Crystal record: TcPdO4 (P21/c)

TcPdO4 was modelled from MnPdO4 (P21/c; itself a constructed crystal) by replacing Mn by Tc.

Structure relaxed by r2SCAN in the program VASP. Also run on that structure: SOGGA11 (VASP). Relaxed separately: PBEsol (VASP) and the machine-learned potential SevenNet-l3i5.

Computing times, on virtual CPUs of a shared Intel Xeon server
Method | k-points | One run
r2SCAN (VASP) | 7×8×7 | not given
PBEsol (VASP) | 7×8×7 | not given
SOGGA11 (VASP) | 7×8×7 | not given
HSE06 (VASP) | 4×5×4 | not given
SevenNet-l3i5 | n/a | 1.2 s on 1 CPU
PBEsol+DMFT (w2dynamics) | 8×6×6 | 19 min on 8 CPUs
One run is the wall time to compute the 12-atom cell from scratch, at fixed geometry with those k-points, plus any analysis of its bands, orbitals and charges, which differs between methods. DMFT's k-points and times are for primitive cells, which can have fewer atoms, and one run covers its bands and all the iterations of its loop.

SOGGA11 is a GGA of the Minnesota family, which keeps the gradient expansion to second order and was otherwise fitted to molecules. The density of states is a broadened average over interpolated bands, and can be 20% or more from the value at the Fermi level itself. A review of the runs doubts the band gap, density of states and formation energy from PBEsol (VASP), SOGGA11 (VASP), r2SCAN (VASP) and HSE06 (VASP), as a missing or small moment may come from starting with too little spin, or none.

The crystal is monoclinic, P21/c (No. 14), with a = 5.565 Å, b = 4.545 Å, c = 5.605 Å, β = 112.6°. Its sites are O 4e (0.148, 0.235, 0.329), 4e (0.321, 0.804, 0.148); Tc 2a (0, 0, 0); Pd 2d (1/2, 0, 1/2).

Property | Method and value
Formation energy (eV/atom) | r2SCAN gives −1.139, PBEsol gives −1.090
Volume per atom (Å³) | r2SCAN gives 10.90, PBEsol gives 10.76, SevenNet-l3i5 gives 11.38
Bulk modulus (GPa) | SevenNet-l3i5 gives 211
Density of states within 0.4 eV of E_F (states/eV per atom) | r2SCAN gives 0.49, PBEsol gives 0.54, SOGGA11 gives 0.54

It has no band gap in r2SCAN, and the states at the Fermi level are mainly Tc d, Pd d and O p. Dynamical mean-field theory (PBEsol+DMFT in w2dynamics; U = 5.2 eV and J = 0.7 eV on Pd d; U = 4.2 eV and J = 0.58 eV on Tc d; a static U of 8 eV on O p) describes the paramagnet at 600 K. Such results depend on U and J, and some true Mott insulators stay metals. The paramagnet is a Fermi liquid. It has a mass enhancement of 1.5 and no large unscreened d moment.

At 0 K, SevenNet-l3i5 finds no imaginary vibration in a supercell of 24 atoms.